Relaxed structures from a DFT study of TiCl4 adsorbed on fluorinated rutile TiO2(110), with 5.2 terminal F and 5.2 bridging F per nm²

They can include metastable forms and reference structures, such as a clean host or a free molecule. Learned potentials proposed many of the starting structures, and made any amorphous part.

A slab (Cl4F12H12O72Ti37), relaxed in r2SCAN+rVV10 with the first 54 atoms held:
137
Lattice="10.9719 0 0 3.3121 10.4601 0 0 0 32" pbc="T T F"
H 0.694 0.504 5
H 3.074 2.247 5
H 5.455 3.991 5
H 7.835 5.734 5
H 10.216 7.477 5
H 12.597 9.221 5
H 6.2 1.511 5.433
O 2.484 1.582 5.391
O 4.865 3.325 5.391
H 8.581 3.255 5.433
H 10.962 4.998 5.433
O 7.245 5.068 5.391
H 2.371 6.741 5.433
O 9.626 6.812 5.391
H 4.751 8.485 5.433
O 12.007 8.555 5.391
H 7.132 10.228 5.433
O 3.415 10.299 5.391
O 6.676 0.872 6.001
O 9.057 2.615 6.001
O 11.438 4.358 6.001
O 2.846 6.102 6.001
O 5.227 7.845 6.001
O 7.608 9.588 6.001
Ti 0 0 7.27
Ti 5.486 0 7.27
O 9.032 0.152 7.27
O 4.321 1.591 7.27
Ti 2.381 1.743 7.27
Ti 7.867 1.743 7.27
O 11.413 1.895 7.27
O 6.701 3.335 7.27
Ti 4.761 3.487 7.27
Ti 10.247 3.487 7.27
O 2.821 3.639 7.27
O 9.082 5.078 7.27
Ti 1.656 5.23 7.27
Ti 7.142 5.23 7.27
O 5.202 5.382 7.27
O 11.463 6.821 7.27
Ti 4.037 6.973 7.27
Ti 9.523 6.973 7.27
O 7.583 7.125 7.27
O 2.871 8.565 7.27
Ti 6.417 8.717 7.27
Ti 11.903 8.717 7.27
O 9.963 8.869 7.27
O 5.252 10.308 7.27
O 6.676 0.872 8.538
O 9.057 2.615 8.538
O 11.438 4.358 8.538
O 2.846 6.102 8.538
O 5.227 7.845 8.538
O 7.608 9.588 8.538
O 2.405 1.734 9.28
O 4.785 3.477 9.28
O 7.167 5.221 9.279
O 9.547 6.964 9.28
O 11.928 8.708 9.279
O 3.337 10.451 9.279
O 8.618 0.723 10.53
Ti 6.679 0.852 10.5
O 4.76 0.999 10.542
O 11 2.467 10.53
Ti 9.06 2.596 10.499
O 7.141 2.742 10.544
O 2.409 4.21 10.529
Ti 11.441 4.339 10.5
O 9.522 4.485 10.544
O 4.789 5.953 10.53
Ti 2.848 6.083 10.5
O 11.902 6.229 10.543
O 7.17 7.697 10.53
Ti 5.23 7.826 10.499
O 3.311 7.972 10.544
O 9.55 9.44 10.529
Ti 7.61 9.57 10.5
O 5.692 9.716 10.543
Ti 1.158 0.825 10.57
Ti 3.544 2.573 10.565
Ti 5.924 4.316 10.575
Ti 8.304 6.058 10.57
Ti 10.682 7.801 10.575
Ti 13.061 9.542 10.573
O 2.395 1.74 11.822
O 4.774 3.482 11.819
O 7.155 5.226 11.818
O 9.536 6.969 11.82
O 11.915 8.711 11.82
O 3.325 10.455 11.818
O 6.689 0.857 12.522
O 9.075 2.602 12.519
O 11.457 4.347 12.523
O 2.86 6.085 12.522
O 5.244 7.832 12.519
O 7.626 9.578 12.522
Ti 5.451 0.056 13.721
Ti 7.831 1.801 13.71
Ti 10.211 3.544 13.711
Ti 12.59 5.289 13.722
Ti 4.002 7.028 13.709
Ti 6.381 8.775 13.711
O 9.027 0.168 13.802
O 4.356 1.556 13.776
O 11.408 1.912 13.801
O 6.741 3.3 13.762
O 2.818 3.654 13.814
O 9.117 5.042 13.769
O 5.199 5.401 13.799
O 11.498 6.785 13.774
O 7.579 7.142 13.804
O 2.905 8.527 13.767
O 9.959 8.886 13.808
O 5.285 10.27 13.764
Ti 10.946 0.044 13.898
Ti 2.353 1.791 13.881
Ti 4.735 3.531 13.895
Ti 7.115 5.276 13.903
Ti 9.494 7.02 13.905
Ti 11.878 8.764 13.905
F 6.692 0.869 15.02
F 9.068 2.609 15.017
F 11.443 4.353 15.021
F 2.86 6.101 15.02
F 5.237 7.841 15.017
F 7.615 9.58 15.02
F 2.414 1.671 15.644
F 4.841 3.451 15.644
F 3.353 10.402 15.648
F 7.188 5.179 15.652
F 9.567 6.921 15.655
F 11.951 8.667 15.656
Cl 4.68 1.1 17.809
Cl 2.515 4.045 17.755
Cl 1.18 0.809 18.53
Ti 2.925 2.093 18.644
Cl 3.338 2.435 20.746

A slab (Cl4F12H12O72Ti37), relaxed in r2SCAN+rVV10 with the first 54 atoms held:
137
Lattice="10.9719 0 0 3.3121 10.4601 0 0 0 32" pbc="T T F"
H 0.694 0.504 5
H 3.074 2.247 5
H 5.455 3.991 5
H 7.835 5.734 5
H 10.216 7.477 5
H 12.597 9.221 5
H 6.2 1.511 5.433
O 2.484 1.582 5.391
O 4.865 3.325 5.391
H 8.581 3.255 5.433
H 10.962 4.998 5.433
O 7.245 5.068 5.391
H 2.371 6.741 5.433
O 9.626 6.812 5.391
H 4.751 8.485 5.433
O 12.007 8.555 5.391
H 7.132 10.228 5.433
O 3.415 10.299 5.391
O 6.676 0.872 6.001
O 9.057 2.615 6.001
O 11.438 4.358 6.001
O 2.846 6.102 6.001
O 5.227 7.845 6.001
O 7.608 9.588 6.001
Ti 0 0 7.27
Ti 5.486 0 7.27
O 9.032 0.152 7.27
O 4.321 1.591 7.27
Ti 2.381 1.743 7.27
Ti 7.867 1.743 7.27
O 11.413 1.895 7.27
O 6.701 3.335 7.27
Ti 4.761 3.487 7.27
Ti 10.247 3.487 7.27
O 2.821 3.639 7.27
O 9.082 5.078 7.27
Ti 1.656 5.23 7.27
Ti 7.142 5.23 7.27
O 5.202 5.382 7.27
O 11.463 6.821 7.27
Ti 4.037 6.973 7.27
Ti 9.523 6.973 7.27
O 7.583 7.125 7.27
O 2.871 8.565 7.27
Ti 6.417 8.717 7.27
Ti 11.903 8.717 7.27
O 9.963 8.869 7.27
O 5.252 10.308 7.27
O 6.676 0.872 8.538
O 9.057 2.615 8.538
O 11.438 4.358 8.538
O 2.846 6.102 8.538
O 5.227 7.845 8.538
O 7.608 9.588 8.538
O 2.402 1.741 9.277
O 4.778 3.478 9.278
O 7.163 5.218 9.28
O 9.547 6.958 9.287
O 11.93 8.703 9.284
O 3.337 10.444 9.281
O 8.621 0.719 10.514
Ti 6.693 0.865 10.508
O 4.762 1.004 10.536
O 11.003 2.468 10.542
Ti 3.586 2.581 10.497
Ti 9.066 2.601 10.483
O 7.134 2.744 10.527
O 2.413 4.202 10.527
Ti 6.006 4.385 10.522
O 4.792 5.955 10.546
O 11.906 6.23 10.547
O 7.18 7.697 10.513
Ti 5.237 7.845 10.479
Ti 10.723 7.838 10.529
O 9.555 9.439 10.522
Ti 7.619 9.567 10.508
O 5.698 9.725 10.521
Ti 1.163 0.837 10.552
Ti 11.463 4.356 10.574
O 9.524 4.487 10.566
Ti 2.848 6.065 10.571
Ti 8.37 6.1 10.628
O 3.312 7.97 10.577
Ti 13.093 9.558 10.607
O 0.012 0.015 11.804
O 2.412 1.724 11.814
O 4.774 3.478 11.811
O 7.148 5.224 11.805
O 9.547 6.97 11.824
O 11.911 8.706 11.817
O 6.707 0.85 12.516
O 9.025 2.564 12.488
O 5.317 7.883 12.476
O 7.636 9.566 12.517
O 11.5 4.361 12.565
O 2.832 6.027 12.57
Ti 4.091 6.921 13.53
Ti 10.302 3.443 13.562
Ti 4.853 3.407 13.702
O 2.792 3.643 13.741
O 9.076 5.037 13.729
O 5.216 5.407 13.734
O 2.925 8.572 13.681
Ti 8.895 10.35 13.678
O 9.027 0.163 13.792
O 4.365 1.569 13.76
Ti 7.953 1.649 13.769
Ti 2.436 1.651 13.768
O 11.422 1.902 13.765
O 6.715 3.298 13.809
O 7.587 7.138 13.806
Ti 6.497 8.628 13.77
O 9.986 8.854 13.777
O 5.291 10.284 13.794
Ti 7.161 5.194 13.941
O 11.525 6.743 13.88
Ti 9.617 6.864 13.915
Ti 11.996 8.598 13.895
Ti 3.358 10.428 13.922
Ti 1.801 5.079 14.217
F 6.68 0.844 15.02
F 9.065 2.605 14.986
F 11.182 4.324 15.037
F 2.975 6.414 15.007
F 5.239 7.85 14.971
F 7.653 9.588 15.018
F 4.643 3.597 15.595
F 11.968 8.735 15.644
F 7.149 5.219 15.688
F 9.501 6.944 15.663
F 14.263 10.408 15.668
F 2.254 4.546 16.032
Cl 2.443 1.658 16.12
Ti 3.578 3.715 17.352
Cl 4.485 5.649 17.81
Cl 5.023 2.305 18.212
Cl 1.981 3.593 18.838

A slab (Cl4F12H12O72Ti37), relaxed in r2SCAN+rVV10 with the first 54 atoms held:
137
Lattice="10.9719 0 0 3.3121 10.4601 0 0 0 32" pbc="T T F"
H 0.694 0.504 5
H 3.074 2.247 5
H 5.455 3.991 5
H 7.835 5.734 5
H 10.216 7.477 5
H 12.597 9.221 5
H 6.2 1.511 5.433
O 2.484 1.582 5.391
O 4.865 3.325 5.391
H 8.581 3.255 5.433
H 10.962 4.998 5.433
O 7.245 5.068 5.391
H 2.371 6.741 5.433
O 9.626 6.812 5.391
H 4.751 8.485 5.433
O 12.007 8.555 5.391
H 7.132 10.228 5.433
O 3.415 10.299 5.391
O 6.676 0.872 6.001
O 9.057 2.615 6.001
O 11.438 4.358 6.001
O 2.846 6.102 6.001
O 5.227 7.845 6.001
O 7.608 9.588 6.001
Ti 0 0 7.27
Ti 5.486 0 7.27
O 9.032 0.152 7.27
O 4.321 1.591 7.27
Ti 2.381 1.743 7.27
Ti 7.867 1.743 7.27
O 11.413 1.895 7.27
O 6.701 3.335 7.27
Ti 4.761 3.487 7.27
Ti 10.247 3.487 7.27
O 2.821 3.639 7.27
O 9.082 5.078 7.27
Ti 1.656 5.23 7.27
Ti 7.142 5.23 7.27
O 5.202 5.382 7.27
O 11.463 6.821 7.27
Ti 4.037 6.973 7.27
Ti 9.523 6.973 7.27
O 7.583 7.125 7.27
O 2.871 8.565 7.27
Ti 6.417 8.717 7.27
Ti 11.903 8.717 7.27
O 9.963 8.869 7.27
O 5.252 10.308 7.27
O 6.676 0.872 8.538
O 9.057 2.615 8.538
O 11.438 4.358 8.538
O 2.846 6.102 8.538
O 5.227 7.845 8.538
O 7.608 9.588 8.538
O 2.405 1.735 9.279
O 4.786 3.478 9.279
O 7.167 5.221 9.28
O 9.546 6.964 9.28
O 11.928 8.708 9.279
O 3.336 10.451 9.28
O 8.619 0.724 10.53
Ti 6.679 0.852 10.498
O 4.76 0.998 10.544
O 10.999 2.466 10.529
Ti 9.059 2.597 10.501
O 7.141 2.742 10.544
O 2.408 4.21 10.53
Ti 11.44 4.338 10.5
O 9.521 4.486 10.542
O 4.79 5.953 10.529
Ti 2.848 6.083 10.498
O 11.902 6.229 10.544
O 7.17 7.696 10.529
Ti 5.231 7.825 10.501
O 3.312 7.972 10.544
O 9.55 9.44 10.53
Ti 7.609 9.57 10.5
O 5.692 9.715 10.543
Ti 1.159 0.826 10.574
Ti 3.537 2.569 10.573
Ti 5.918 4.312 10.57
Ti 8.304 6.059 10.565
Ti 10.685 7.803 10.575
Ti 13.064 9.545 10.571
O 2.392 1.738 11.82
O 4.774 3.482 11.818
O 7.156 5.226 11.822
O 9.536 6.968 11.819
O 11.916 8.713 11.818
O 3.326 10.456 11.821
O 6.694 0.858 12.519
O 9.076 2.604 12.523
O 11.451 4.343 12.522
O 2.865 6.088 12.519
O 5.247 7.833 12.523
O 7.622 9.571 12.522
Ti 5.452 0.054 13.709
Ti 7.83 1.801 13.712
Ti 10.213 3.542 13.721
Ti 12.593 5.287 13.71
Ti 4.001 7.03 13.711
Ti 6.38 8.775 13.722
O 9.028 0.168 13.804
O 4.355 1.554 13.767
O 11.409 1.913 13.809
O 6.735 3.296 13.764
O 2.817 3.654 13.802
O 9.117 5.043 13.776
O 5.198 5.398 13.801
O 11.502 6.786 13.762
O 7.58 7.14 13.815
O 2.907 8.529 13.769
O 9.96 8.887 13.799
O 5.288 10.271 13.774
Ti 10.943 0.046 13.905
Ti 2.356 1.789 13.906
Ti 4.735 3.53 13.898
Ti 7.115 5.277 13.881
Ti 9.497 7.017 13.895
Ti 11.877 8.762 13.903
F 6.686 0.867 15.017
F 9.065 2.606 15.02
F 11.453 4.356 15.02
F 2.858 6.096 15.017
F 5.232 7.839 15.02
F 7.621 9.587 15.02
F 4.803 3.428 15.648
F 7.175 5.16 15.645
F 9.604 6.936 15.644
F 2.429 1.693 15.656
F 11.95 8.665 15.653
F 3.358 10.407 15.655
Cl 7.277 7.547 17.746
Cl 9.428 4.593 17.819
Cl 5.923 4.322 18.529
Ti 7.675 5.597 18.644
Cl 8.08 5.946 20.747

A slab (Cl4F12H12O72Ti37), relaxed in r2SCAN+rVV10 with the first 54 atoms held:
137
Lattice="10.9719 0 0 3.3121 10.4601 0 0 0 32" pbc="T T F"
H 0.694 0.504 5
H 3.074 2.247 5
H 5.455 3.991 5
H 7.835 5.734 5
H 10.216 7.477 5
H 12.597 9.221 5
H 6.2 1.511 5.433
O 2.484 1.582 5.391
O 4.865 3.325 5.391
H 8.581 3.255 5.433
H 10.962 4.998 5.433
O 7.245 5.068 5.391
H 2.371 6.741 5.433
O 9.626 6.812 5.391
H 4.751 8.485 5.433
O 12.007 8.555 5.391
H 7.132 10.228 5.433
O 3.415 10.299 5.391
O 6.676 0.872 6.001
O 9.057 2.615 6.001
O 11.438 4.358 6.001
O 2.846 6.102 6.001
O 5.227 7.845 6.001
O 7.608 9.588 6.001
Ti 0 0 7.27
Ti 5.486 0 7.27
O 9.032 0.152 7.27
O 4.321 1.591 7.27
Ti 2.381 1.743 7.27
Ti 7.867 1.743 7.27
O 11.413 1.895 7.27
O 6.701 3.335 7.27
Ti 4.761 3.487 7.27
Ti 10.247 3.487 7.27
O 2.821 3.639 7.27
O 9.082 5.078 7.27
Ti 1.656 5.23 7.27
Ti 7.142 5.23 7.27
O 5.202 5.382 7.27
O 11.463 6.821 7.27
Ti 4.037 6.973 7.27
Ti 9.523 6.973 7.27
O 7.583 7.125 7.27
O 2.871 8.565 7.27
Ti 6.417 8.717 7.27
Ti 11.903 8.717 7.27
O 9.963 8.869 7.27
O 5.252 10.308 7.27
O 6.676 0.872 8.538
O 9.057 2.615 8.538
O 11.438 4.358 8.538
O 2.846 6.102 8.538
O 5.227 7.845 8.538
O 7.608 9.588 8.538
O 2.404 1.736 9.28
O 4.785 3.478 9.281
O 7.165 5.222 9.28
O 9.546 6.965 9.28
O 11.927 8.709 9.28
O 3.336 10.451 9.28
O 8.619 0.723 10.531
Ti 6.681 0.854 10.5
O 4.76 0.998 10.541
O 11.001 2.466 10.53
Ti 9.06 2.6 10.499
O 7.141 2.741 10.543
O 2.408 4.209 10.53
Ti 11.443 4.341 10.5
O 9.522 4.485 10.541
O 4.789 5.953 10.531
Ti 2.849 6.086 10.498
O 11.902 6.228 10.541
O 7.17 7.696 10.531
Ti 5.232 7.828 10.5
O 3.311 7.971 10.543
O 9.55 9.439 10.531
Ti 7.611 9.572 10.501
O 5.692 9.715 10.541
Ti 1.158 0.826 10.571
Ti 3.542 2.57 10.569
Ti 5.922 4.314 10.575
Ti 8.302 6.057 10.572
Ti 10.681 7.799 10.574
Ti 13.061 9.542 10.573
O 2.401 1.73 11.823
O 4.776 3.478 11.821
O 7.16 5.219 11.821
O 9.539 6.963 11.822
O 11.92 8.705 11.821
O 3.328 10.453 11.821
O 6.691 0.856 12.52
O 9.078 2.602 12.52
O 11.455 4.345 12.521
O 2.862 6.085 12.519
O 5.247 7.833 12.52
O 7.625 9.574 12.524
Ti 7.936 1.658 13.708
Ti 10.316 3.403 13.715
Ti 1.723 5.146 13.715
Ti 4.106 6.887 13.707
Ti 6.485 8.632 13.718
Ti 8.866 10.376 13.718
O 9.028 0.163 13.763
O 4.362 1.552 13.809
O 11.417 1.912 13.772
O 6.738 3.293 13.805
O 2.816 3.648 13.772
O 9.12 5.037 13.804
O 5.204 5.397 13.763
O 11.501 6.781 13.804
O 7.583 7.138 13.775
O 2.91 8.525 13.805
O 9.963 8.881 13.775
O 5.287 10.265 13.809
Ti 2.44 1.671 13.892
Ti 4.82 3.416 13.899
Ti 7.201 5.158 13.903
Ti 9.582 6.902 13.904
Ti 11.962 8.646 13.903
Ti 3.37 10.388 13.899
F 6.709 0.85 15.016
F 9.079 2.593 15.017
F 11.459 4.34 15.022
F 2.87 6.081 15.017
F 5.248 7.815 15.016
F 7.631 9.566 15.021
F 10.928 0.055 15.646
F 4.735 3.553 15.647
F 2.382 1.755 15.653
F 7.128 5.257 15.653
F 9.513 6.999 15.655
F 11.894 8.747 15.654
Cl 5.03 1.143 17.713
Cl 5.478 9.5 17.71
Ti 3.135 0.721 18.695
Cl 1.849 2.472 18.726
Cl 3.553 0.149 20.747
